Relaxed structures: I41/amd TiO2(101) on P21/m HfSe3(001)

2 cells of TiO2(101) on 2 of HfSe3(001), with [010] along [010]; the film is strained by +5.0% and −1.7% in the plane and −1.4% along its normal. The learned potential PET-MAD placed the film on the substrate, for up to three pairs of terminations. DFT then relaxed up to 6 Å on each side of the interface, with the rest of the substrate held and the rest of the film rigid, and the same atoms of each slab alone.

The strained slab of I41/amd TiO2(101) alone (48 O and 24 Ti atoms), relaxed in r2SCAN+rVV10:
72
Lattice="3.723 0 0 0 10.7531 0 0 0 33.6" pbc="T T F"
O 1.918 3.703 7.015
O 0.057 9.079 7.015
O 0.057 1.523 7.687
O 1.918 6.9 7.688
Ti 1.918 2.103 7.866
Ti 0.057 7.479 7.867
O 1.919 0.035 8.32
O 0.057 5.411 8.32
Ti 1.918 4.968 8.4
Ti 0.057 10.344 8.4
O 1.918 3.082 9.362
O 0.056 8.458 9.362
O 1.918 5.321 10.416
O 0.057 10.697 10.416
Ti 1.918 3.561 11.245
Ti 0.058 8.938 11.245
O 0.057 3.095 11.434
O 1.919 8.472 11.434
O 1.919 1.563 11.82
O 0.057 6.939 11.82
Ti 0.056 1.157 12.006
Ti 1.918 6.533 12.006
O 1.919 4.68 12.759
O 0.057 10.056 12.759
O 0.06 1.466 13.902
O 1.921 6.843 13.902
Ti 1.921 4.99 14.654
Ti 0.059 10.367 14.654
O 0.057 4.559 14.847
O 1.919 9.935 14.847
O 1.919 3.054 15.282
O 0.058 8.431 15.282
Ti 0.056 2.626 15.474
Ti 1.918 8.002 15.474
O 0.057 0.772 16.227
O 1.919 6.149 16.227
O 0.06 2.935 17.37
O 1.921 8.312 17.37
Ti 0.059 1.083 18.122
Ti 1.921 6.459 18.122
O 1.919 0.651 18.316
O 0.057 6.028 18.316
O 1.919 4.523 18.75
O 0.058 9.9 18.75
Ti 0.056 4.095 18.942
Ti 1.918 9.471 18.942
O 0.057 2.241 19.696
O 1.919 7.618 19.696
O 0.06 4.404 20.838
O 1.921 9.781 20.838
Ti 0.059 2.552 21.59
Ti 1.921 7.928 21.59
O 1.919 2.12 21.784
O 0.057 7.497 21.784
O 0.057 0.604 22.155
O 1.919 5.981 22.155
Ti 1.92 0.147 22.346
Ti 0.058 5.524 22.346
O 0.056 3.753 23.176
O 1.917 9.129 23.176
O 1.92 0.609 24.23
O 0.059 5.985 24.23
Ti 0.056 4.117 25.202
Ti 1.917 9.493 25.202
O 1.918 3.659 25.269
O 0.056 9.036 25.269
Ti 1.92 1.603 25.716
Ti 0.059 6.979 25.716
O 0.058 2.169 25.918
O 1.919 7.545 25.918
O 0.056 5.374 26.581
O 1.918 10.751 26.581
